Relaxed structures: Fm-3m Li2S(111) on P-3m1 CaZn2P2(0001)

1 cell of Li2S(111) on 1 of CaZn2P2(0001), with [01-1] along [11-20]; the film is strained by +0.0% and +0.0% in the plane and +0.1% along its normal. The learned potential PET-MAD placed the film on the substrate, for up to three pairs of terminations. DFT then relaxed up to 6 Å on each side of the interface, with the rest of the substrate held and the rest of the film rigid, and the same atoms of each slab alone.

The interface (4 Ca, 12 Li, 8 P, 6 S and 8 Zn atoms), relaxed in r2SCAN+rVV10:
38
Lattice="4.0037 0 0 -2.0019 3.4673 0 0 0 60.48" pbc="T T F"
Zn 2 1.157 7.939
P -0.003 2.312 8.295
Ca 4.003 0 10.208
P 2.002 1.155 11.978
Zn 0 2.312 12.675
Zn 2.002 1.156 14.483
P 0 2.312 15.187
Ca 0 0 16.974
P 2.002 1.156 18.76
Zn 0 2.312 19.465
Zn 2.002 1.156 21.273
P 0 2.312 21.977
Ca 0 0 23.764
P 2.002 1.156 25.55
Zn 0 2.312 26.255
Zn 2.002 1.156 28.063
P 0 2.311 28.759
Ca 2.001 3.466 30.544
P 2 1.154 32.339
Zn -0.001 2.309 32.976
Li 2 1.152 34.789
S -0.002 2.308 35.586
Li 1.999 3.463 36.397
Li -0.003 2.306 38.049
S 1.999 3.462 38.854
Li 1.998 1.151 39.68
Li 1.998 3.462 41.315
S 1.998 1.151 42.133
Li -0.003 2.306 42.95
Li 1.998 1.151 44.585
S -0.003 2.306 45.403
Li 1.998 3.462 46.22
Li -0.003 2.306 47.855
S 1.998 3.46 48.655
Li 1.999 1.148 49.483
Li 3.999 0.001 51.094
S 1.999 1.152 51.947
Li -0.003 2.308 52.612

The strained slab of Fm-3m Li2S(111) alone (12 Li and 6 S atoms), relaxed in r2SCAN+rVV10:
18
Lattice="4.0037 0 0 -2.0019 3.4673 0 0 0 30.72" pbc="T T F"
Li 2.001 1.143 6.525
S -0.004 2.298 7.182
Li 1.998 3.459 8.022
Li -0.004 2.302 9.637
S 1.995 3.459 10.463
Li 1.996 1.149 11.263
Li 1.996 3.46 12.898
S 1.996 1.149 13.715
Li -0.006 2.305 14.533
Li 1.996 1.149 16.168
S -0.006 2.305 16.985
Li 1.996 3.46 17.803
Li -0.006 2.305 19.438
S 1.995 3.458 20.238
Li 1.996 1.146 21.066
Li 1.994 3.467 22.676
S 1.996 1.15 23.53
Li -0.006 2.306 24.195
